Relaxed surfaces of Pt5Se4 (P21/c)

Miller indices refer to the conventional cell with roughly a = 6.6 Å, b = 4.6 Å, c = 11.1 Å, beta = 101.6°. A slab's termination, or an adsorbate's site, needn't be the most stable one. Unless it was free, the lattice is the bulk crystal's, which may come from another functional.

A (001) slab (10 Pt and 8 Se atoms), relaxed in RPBE:
18
Lattice="4.7245 0 0 0 6.7129 0 0 0 23.6417" pbc="T T F"
Pt 3.95 0.013 7.321
Se 2.532 4.753 7.361
Se 0.633 2.009 7.491
Pt 3.929 3.351 9.029
Pt 0.839 5.6 9.048
Pt 2.327 1.147 9.092
Se 4.099 0.223 10.615
Se 2.192 4.252 10.616
Pt 0.762 2.259 10.966
Pt 3.124 5.598 12.676
Se 1.736 0.921 13.026
Se 4.554 3.605 13.026
Pt 4.689 6.71 14.55
Pt 3.201 2.257 14.594
Pt 1.567 4.506 14.613
Se 2.995 5.848 16.151
Pt 1.587 1.131 16.321
Se 0.17 3.103 16.281

A (001) slab with O added as an adsorbate (1 O, 20 Pt and 16 Se atoms), relaxed in RPBE with the first 24 atoms held:
37
Lattice="4.7245 6.7129 0 -4.7245 6.7129 0 0 0 23.6417" pbc="T T F"
Se -2.193 4.753 6.111
Se 2.532 4.753 6.111
Pt -0.775 6.726 6.071
Pt 3.95 6.726 6.071
Se 0.633 2.009 6.241
Se 0.633 8.722 6.241
Pt -0.795 3.351 7.779
Pt -3.886 5.6 7.798
Pt 0.839 5.6 7.798
Pt -2.397 7.86 7.842
Pt 2.327 7.86 7.842
Pt -0.795 10.063 7.779
Se -2.533 4.252 9.366
Se 2.192 4.252 9.366
Se -0.626 6.936 9.365
Se 4.099 6.936 9.365
Pt 0.762 2.259 9.716
Pt 0.762 8.972 9.716
Pt -1.601 5.598 11.426
Pt 3.124 5.598 11.426
Se -0.17 3.605 11.776
Se -2.988 7.634 11.776
Se 1.736 7.634 11.776
Se -0.17 10.318 11.776
Pt -1.523 2.249 13.325
Pt 1.573 4.556 13.301
Pt 4.702 6.692 13.278
Pt -3.142 4.497 13.359
Pt 0.027 6.736 13.362
Pt -1.55 8.972 13.382
Se -1.675 5.831 14.907
Se 3.002 5.778 14.853
Se 0.155 9.811 15.039
Pt -3.19 7.758 15.12
Pt 1.677 7.87 15.118
Se -0.244 2.703 15.398
O 3.216 8.616 16.393

A (001) slab with O added as an adsorbate (1 O, 20 Pt and 16 Se atoms), relaxed in RPBE with the first 24 atoms held:
37
Lattice="4.7245 6.7129 0 -4.7245 6.7129 0 0 0 23.6417" pbc="T T F"
Se -2.193 4.753 6.111
Se 2.532 4.753 6.111
Pt -0.775 6.726 6.071
Pt 3.95 6.726 6.071
Se 0.633 2.009 6.241
Se 0.633 8.722 6.241
Pt -0.795 3.351 7.779
Pt -3.886 5.6 7.798
Pt 0.839 5.6 7.798
Pt -2.397 7.86 7.842
Pt 2.327 7.86 7.842
Pt -0.795 10.063 7.779
Se -2.533 4.252 9.366
Se 2.192 4.252 9.366
Se -0.626 6.936 9.365
Se 4.099 6.936 9.365
Pt 0.762 2.259 9.716
Pt 0.762 8.972 9.716
Pt -1.601 5.598 11.426
Pt 3.124 5.598 11.426
Se -0.17 3.605 11.776
Se -2.988 7.634 11.776
Se 1.736 7.634 11.776
Se -0.17 10.318 11.776
Pt -0.031 6.703 13.298
Pt 4.695 6.707 13.303
Pt -1.515 8.96 13.342
Pt -1.54 2.259 13.362
Pt -3.156 4.502 13.359
Pt 1.58 4.519 13.376
Se -1.681 5.779 14.915
Se 3.004 5.851 14.91
Se 0.247 3.015 15.004
Se 0.171 9.813 15.024
Pt -3.071 7.759 15.078
Pt 1.58 7.837 15.087
O -0.226 3.562 16.52

A (001) slab (20 Pt and 16 Se atoms), relaxed in RPBE with the first 24 atoms held:
36
Lattice="4.7245 6.7129 0 -4.7245 6.7129 0 0 0 23.6417" pbc="T T F"
Se -2.193 4.753 6.111
Se 2.532 4.753 6.111
Pt -0.775 6.726 6.071
Pt 3.95 6.726 6.071
Se 0.633 2.009 6.241
Se 0.633 8.722 6.241
Pt -0.795 3.351 7.779
Pt -3.886 5.6 7.798
Pt 0.839 5.6 7.798
Pt -2.397 7.86 7.842
Pt 2.327 7.86 7.842
Pt -0.795 10.063 7.779
Se -2.533 4.252 9.366
Se 2.192 4.252 9.366
Se -0.626 6.936 9.365
Se 4.099 6.936 9.365
Pt 0.762 2.259 9.716
Pt 0.762 8.972 9.716
Pt -1.601 5.598 11.426
Pt 3.124 5.598 11.426
Se -0.17 3.605 11.776
Se -2.988 7.634 11.776
Se 1.736 7.634 11.776
Se -0.17 10.318 11.776
Pt -1.521 2.254 13.344
Pt -0.031 6.711 13.297
Pt 4.691 6.708 13.302
Pt -1.522 8.967 13.344
Pt -3.157 4.503 13.362
Pt 1.567 4.503 13.356
Se -1.727 5.844 14.898
Se 2.997 5.842 14.9
Se 0.18 3.1 15.023
Se 0.177 9.811 15.029
Pt -3.133 7.837 15.075
Pt 1.592 7.836 15.076

A (001) slab with CO added as an adsorbate (1 C, 1 O, 20 Pt and 16 Se atoms), relaxed in RPBE with the first 24 atoms held:
38
Lattice="4.7245 6.7129 0 -4.7245 6.7129 0 0 0 23.6417" pbc="T T F"
Se -2.193 4.753 6.111
Se 2.532 4.753 6.111
Pt -0.775 6.726 6.071
Pt 3.95 6.726 6.071
Se 0.633 2.009 6.241
Se 0.633 8.722 6.241
Pt -0.795 3.351 7.779
Pt -3.886 5.6 7.798
Pt 0.839 5.6 7.798
Pt -2.397 7.86 7.842
Pt 2.327 7.86 7.842
Pt -0.795 10.063 7.779
Se -2.533 4.252 9.366
Se 2.192 4.252 9.366
Se -0.626 6.936 9.365
Se 4.099 6.936 9.365
Pt 0.762 2.259 9.716
Pt 0.762 8.972 9.716
Pt -1.601 5.598 11.426
Pt 3.124 5.598 11.426
Se -0.17 3.605 11.776
Se -2.988 7.634 11.776
Se 1.736 7.634 11.776
Se -0.17 10.318 11.776
Pt -0.039 6.683 13.287
Pt 4.689 6.7 13.297
Pt -1.503 8.951 13.347
Pt 1.557 4.5 13.356
Pt 3.151 8.9 13.395
Pt 1.565 11.197 13.353
Se -1.73 5.824 14.883
Se 3.065 5.778 14.896
Se 0.161 3.07 15.03
Se 0.194 9.853 15.013
Pt -3.127 7.823 15.067
Pt 1.624 7.812 15.243
C 0.871 7.199 16.886
O 0.559 6.909 17.96

A (001) slab with H added as an adsorbate (1 H, 20 Pt and 16 Se atoms), relaxed in RPBE with the first 18 atoms held:
37
Lattice="4.7245 6.7129 0 -4.7245 6.7129 0 0 0 23.6417" pbc="T T F"
Se -2.193 4.753 6.109
Se 2.531 4.753 6.109
Pt -0.775 6.726 6.069
Pt 3.95 6.726 6.069
Se 0.633 2.009 6.24
Se 0.633 8.722 6.24
Pt -0.795 3.351 7.778
Pt -3.886 5.6 7.797
Pt 0.839 5.6 7.797
Pt -2.397 7.86 7.841
Pt 2.327 7.86 7.841
Pt -0.795 10.064 7.778
Se -2.533 4.252 9.365
Se 2.192 4.252 9.365
Se -0.626 6.936 9.365
Se 4.099 6.936 9.365
Pt 0.762 2.259 9.716
Pt 0.762 8.972 9.716
Pt -1.608 5.585 11.429
Pt 3.109 5.563 11.402
Se -0.192 3.571 11.755
Se -2.989 7.61 11.839
Se 1.722 7.599 11.764
Se -0.165 10.301 11.758
Pt -1.519 2.202 13.331
Pt 1.541 4.447 13.335
Pt 4.646 6.631 13.337
Pt -0.03 6.684 13.296
Pt -3.146 4.479 13.353
Pt -1.445 8.977 13.378
Se -1.698 5.786 14.9
Se 2.955 5.761 14.906
Se 0.152 3.072 15.029
Pt -3.121 7.814 15.037
Pt 1.603 7.794 15.064
Se 0.234 9.802 15.056
H -2.832 7.934 16.566

A (001) slab with O added as an adsorbate (1 O, 20 Pt and 16 Se atoms), relaxed in RPBE with the first 18 atoms held:
37
Lattice="4.7245 6.7129 0 -4.7245 6.7129 0 0 0 23.6417" pbc="T T F"
Se -2.193 4.753 6.109
Se 2.531 4.753 6.109
Pt -0.775 6.726 6.069
Pt 3.95 6.726 6.069
Se 0.633 2.009 6.24
Se 0.633 8.722 6.24
Pt -0.795 3.351 7.778
Pt -3.886 5.6 7.797
Pt 0.839 5.6 7.797
Pt -2.397 7.86 7.841
Pt 2.327 7.86 7.841
Pt -0.795 10.064 7.778
Se -2.533 4.252 9.365
Se 2.192 4.252 9.365
Se -0.626 6.936 9.365
Se 4.099 6.936 9.365
Pt 0.762 2.259 9.716
Pt 0.762 8.972 9.716
Pt -1.597 5.648 11.444
Pt 3.17 5.658 11.366
Se -0.145 3.657 11.789
Se -2.959 7.683 11.792
Se 1.775 7.695 11.76
Se -0.154 10.334 11.796
Pt 0.004 0.025 13.263
Pt -1.494 2.297 13.333
Pt 1.617 4.613 13.27
Pt -3.124 4.536 13.37
Pt 0.06 6.784 13.35
Pt -1.533 9.013 13.401
Se 3.033 5.822 14.836
Se -1.644 5.876 14.9
Pt -3.175 7.791 15.126
Pt 1.7 7.907 15.117
Se 0.176 9.845 15.058
Se -0.228 2.737 15.415
O 3.232 8.644 16.404

A (001) slab with CH3 added as an adsorbate (1 C, 3 H, 20 Pt and 16 Se atoms), relaxed in RPBE with the first 18 atoms held:
40
Lattice="4.7245 6.7129 0 -4.7245 6.7129 0 0 0 23.6417" pbc="T T F"
Se -2.193 4.753 6.109
Se 2.531 4.753 6.109
Pt -0.775 6.726 6.069
Pt 3.95 6.726 6.069
Se 0.633 2.009 6.24
Se 0.633 8.722 6.24
Pt -0.795 3.351 7.778
Pt -3.886 5.6 7.797
Pt 0.839 5.6 7.797
Pt -2.397 7.86 7.841
Pt 2.327 7.86 7.841
Pt -0.795 10.064 7.778
Se -2.533 4.252 9.365
Se 2.192 4.252 9.365
Se -0.626 6.936 9.365
Se 4.099 6.936 9.365
Pt 0.762 2.259 9.716
Pt 0.762 8.972 9.716
Pt -1.607 5.586 11.422
Pt 3.12 5.565 11.411
Se -0.19 3.572 11.744
Se -2.989 7.609 11.844
Se 1.731 7.603 11.759
Se -0.171 10.293 11.765
Pt -1.519 2.204 13.323
Pt 1.543 4.448 13.33
Pt -3.147 4.475 13.342
Pt 4.655 6.638 13.346
Pt -0.026 6.684 13.286
Pt -1.457 8.966 13.396
Se -1.693 5.775 14.875
Se 2.955 5.76 14.908
Se 0.144 3.082 15.008
Pt -3.123 7.809 15.072
Pt 1.606 7.793 15.057
Se 0.239 9.8 15.059
C -2.924 7.858 17.136
H -2.053 7.272 17.444
H -3.851 7.413 17.526
H -2.834 8.902 17.458

A (001) slab with CO added as an adsorbate (1 C, 1 O, 20 Pt and 16 Se atoms), relaxed in RPBE with the first 18 atoms held:
38
Lattice="4.7245 6.7129 0 -4.7245 6.7129 0 0 0 23.6417" pbc="T T F"
Se -2.193 4.753 6.109
Se 2.531 4.753 6.109
Pt -0.775 6.726 6.069
Pt 3.95 6.726 6.069
Se 0.633 2.009 6.24
Se 0.633 8.722 6.24
Pt -0.795 3.351 7.778
Pt -3.886 5.6 7.797
Pt 0.839 5.6 7.797
Pt -2.397 7.86 7.841
Pt 2.327 7.86 7.841
Pt -0.795 10.064 7.778
Se -2.533 4.252 9.365
Se 2.192 4.252 9.365
Se -0.626 6.936 9.365
Se 4.099 6.936 9.365
Pt 0.762 2.259 9.716
Pt 0.762 8.972 9.716
Pt -1.603 5.56 11.415
Pt 3.115 5.568 11.425
Se -0.187 10.273 11.75
Se -0.177 3.575 11.762
Se -2.999 7.605 11.771
Se 1.708 7.578 11.831
Pt -0.069 6.629 13.312
Pt 4.682 6.664 13.295
Pt -1.514 8.911 13.338
Pt 1.547 11.152 13.336
Pt 1.552 4.463 13.351
Pt 3.146 8.864 13.405
Se 3.061 5.739 14.896
Se -1.766 5.77 14.891
Se 0.162 3.043 15.025
Se 0.184 9.814 15.002
Pt -3.135 7.788 15.066
Pt 1.615 7.772 15.247
C 0.856 7.159 16.884
O 0.539 6.87 17.957

A (001) slab with S added as an adsorbate (20 Pt, 1 S and 16 Se atoms), relaxed in RPBE with the first 18 atoms held:
37
Lattice="4.7245 6.7129 0 -4.7245 6.7129 0 0 0 23.6417" pbc="T T F"
Se -2.193 4.753 6.109
Se 2.531 4.753 6.109
Pt -0.775 6.726 6.069
Pt 3.95 6.726 6.069
Se 0.633 2.009 6.24
Se 0.633 8.722 6.24
Pt -0.795 3.351 7.778
Pt -3.886 5.6 7.797
Pt 0.839 5.6 7.797
Pt -2.397 7.86 7.841
Pt 2.327 7.86 7.841
Pt -0.795 10.064 7.778
Se -2.533 4.252 9.365
Se 2.192 4.252 9.365
Se -0.626 6.936 9.365
Se 4.099 6.936 9.365
Pt 0.762 2.259 9.716
Pt 0.762 8.972 9.716
Pt -1.609 5.624 11.432
Pt 3.161 5.656 11.374
Se -0.162 3.634 11.784
Se -2.969 7.664 11.782
Se 1.788 7.704 11.784
Se -0.165 10.328 11.779
Pt 0.003 0.013 13.269
Pt 1.599 4.604 13.28
Pt 0.057 6.774 13.332
Pt -1.477 2.286 13.375
Pt -3.137 4.515 13.357
Pt -1.528 8.994 13.376
Se 3.03 5.811 14.836
Se -1.639 5.843 14.883
Se 0.146 9.847 15.044
Pt -3.124 7.769 15.104
Pt 1.666 7.9 15.16
Se -0.017 2.858 15.326
S 3.173 8.67 16.752

A (001) slab with S added as an adsorbate (20 Pt, 1 S and 16 Se atoms), relaxed in RPBE with the first 18 atoms held:
37
Lattice="4.7245 6.7129 0 -4.7245 6.7129 0 0 0 23.6417" pbc="T T F"
Se -2.193 4.753 6.109
Se 2.531 4.753 6.109
Pt -0.775 6.726 6.069
Pt 3.95 6.726 6.069
Se 0.633 2.009 6.24
Se 0.633 8.722 6.24
Pt -0.795 3.351 7.778
Pt -3.886 5.6 7.797
Pt 0.839 5.6 7.797
Pt -2.397 7.86 7.841
Pt 2.327 7.86 7.841
Pt -0.795 10.064 7.778
Se -2.533 4.252 9.365
Se 2.192 4.252 9.365
Se -0.626 6.936 9.365
Se 4.099 6.936 9.365
Pt 0.762 2.259 9.716
Pt 0.762 8.972 9.716
Pt 3.16 5.585 11.361
Pt -1.61 5.654 11.466
Se -0.193 3.632 11.706
Se 1.74 7.6 11.803
Se -2.976 7.678 11.836
Se -0.157 10.285 11.8
Pt 4.682 6.67 13.234
Pt -1.502 2.275 13.263
Pt 1.583 4.488 13.286
Pt -3.151 4.51 13.389
Pt 0.028 6.73 13.449
Pt -1.538 8.931 13.488
Se 3.095 5.616 14.811
Se -0.008 3.261 15.001
Se -1.815 5.962 14.96
Se 0.302 9.682 15.095
Pt 1.908 7.772 15.176
Pt -3.399 7.867 15.185
S -0.775 1.428 16.45

A (001) slab with S added as an adsorbate (20 Pt, 1 S and 16 Se atoms), relaxed in RPBE with the first 18 atoms held:
37
Lattice="4.7245 6.7129 0 -4.7245 6.7129 0 0 0 23.6417" pbc="T T F"
Se -2.193 4.753 6.109
Se 2.531 4.753 6.109
Pt -0.775 6.726 6.069
Pt 3.95 6.726 6.069
Se 0.633 2.009 6.24
Se 0.633 8.722 6.24
Pt -0.795 3.351 7.778
Pt -3.886 5.6 7.797
Pt 0.839 5.6 7.797
Pt -2.397 7.86 7.841
Pt 2.327 7.86 7.841
Pt -0.795 10.064 7.778
Se -2.533 4.252 9.365
Se 2.192 4.252 9.365
Se -0.626 6.936 9.365
Se 4.099 6.936 9.365
Pt 0.762 2.259 9.716
Pt 0.762 8.972 9.716
Pt -1.603 5.593 11.422
Pt 3.128 5.578 11.425
Se -0.18 3.577 11.738
Se 1.733 7.608 11.763
Se -0.175 10.299 11.764
Se -2.99 7.61 11.872
Pt -1.516 2.212 13.322
Pt -3.14 4.478 13.346
Pt 1.555 4.457 13.341
Pt -0.028 6.681 13.295
Pt 4.658 6.638 13.387
Pt -1.468 8.961 13.424
Se -1.668 5.739 14.865
Se 2.95 5.765 14.931
Se 0.137 3.107 14.98
Pt -3.13 7.804 15.12
Pt 1.605 7.803 15.065
Se 0.241 9.814 15.051
S -2.965 7.718 17.286

A (001) slab with OH added as an adsorbate (1 H, 1 O, 20 Pt and 16 Se atoms), relaxed in RPBE with the first 18 atoms held:
38
Lattice="4.7245 6.7129 0 -4.7245 6.7129 0 0 0 23.6417" pbc="T T F"
Se -2.193 4.753 6.109
Se 2.531 4.753 6.109
Pt -0.775 6.726 6.069
Pt 3.95 6.726 6.069
Se 0.633 2.009 6.24
Se 0.633 8.722 6.24
Pt -0.795 3.351 7.778
Pt -3.886 5.6 7.797
Pt 0.839 5.6 7.797
Pt -2.397 7.86 7.841
Pt 2.327 7.86 7.841
Pt -0.795 10.064 7.778
Se -2.533 4.252 9.365
Se 2.192 4.252 9.365
Se -0.626 6.936 9.365
Se 4.099 6.936 9.365
Pt 0.762 2.259 9.716
Pt 0.762 8.972 9.716
Pt -1.6 5.581 11.422
Pt 3.122 5.587 11.424
Se -0.18 10.292 11.749
Se -0.173 3.589 11.764
Se -2.99 7.615 11.766
Se 1.734 7.605 11.849
Pt 1.58 4.479 13.346
Pt 4.697 6.682 13.292
Pt -1.518 8.931 13.33
Pt 1.554 11.174 13.342
Pt -1.48 2.244 13.385
Pt -0.053 6.66 13.369
Se -1.762 5.783 14.916
Se 3.043 5.76 14.876
Se 0.217 3.09 15.039
Se 0.149 9.809 15.002
Pt -3.126 7.807 15.063
Pt 1.603 7.802 15.077
O 1.821 7.816 17.047
H 1.318 8.579 17.39
